Relaxed structures: KO8

In KO8, every O atom was replaced by S or Se. Each began in the structure of KO8, and the atoms and the lattice relaxed within its symmetry.

KS8 (I-4m2), relaxed in LDA (Quantum ESPRESSO):
{"group": "I-4m2", "cell": {"a": 6.707, "c": 10.229}, "sites": [["K", "2b", 0, 0, 0.5], ["S", "16j", 0.1855, 0.2626, 0.8407]]}

KS8 (I-4m2), relaxed in MS-B86bl (VASP):
{"group": "I-4m2", "cell": {"a": 7.557, "c": 11.408}, "sites": [["K", "2a", 0, 0, 0], ["S", "16j", 0.1669, 0.2813, 0.3309]]}

KS8 (I-4m2), relaxed in HSE06 (our DFT code):
{"group": "I-4m2", "cell": {"a": 7.141, "c": 10.979}, "sites": [["K", "2b", 0, 0, 0.5], ["S", "16j", 0.1693, 0.2702, 0.8332]]}

KSe8 (I-4m2), relaxed in rev-vdW-DF2 (VASP) (doubtful: it relaxed to a cell whose proportions differ from the given one's by over 8%):
{"group": "I-4m2", "cell": {"a": 7.414, "c": 10.942}, "sites": [["K", "2a", 0, 0, 0], ["Se", "16j", 0.1842, 0.2577, 0.3489]]}

KSe8 (I-4m2), relaxed in LDA (Quantum ESPRESSO):
{"group": "I-4m2", "cell": {"a": 7.349, "c": 10.254}, "sites": [["K", "2a", 0, 0, 0], ["Se", "16j", 0.1758, 0.2584, 0.355]]}

KSe8 (I-4m2), relaxed in MS-B86bl (VASP):
{"group": "I-4m2", "cell": {"a": 8.438, "c": 10.891}, "sites": [["K", "2b", 0, 0, 0.5], ["Se", "16j", 0.1567, 0.2808, 0.8474]]}

KSe8 (I-4m2), relaxed in HSE06 (our DFT code):
{"group": "I-4m2", "cell": {"a": 7.811, "c": 10.709}, "sites": [["K", "2b", 0, 0, 0.5], ["Se", "16j", 0.1611, 0.2631, 0.8487]]}
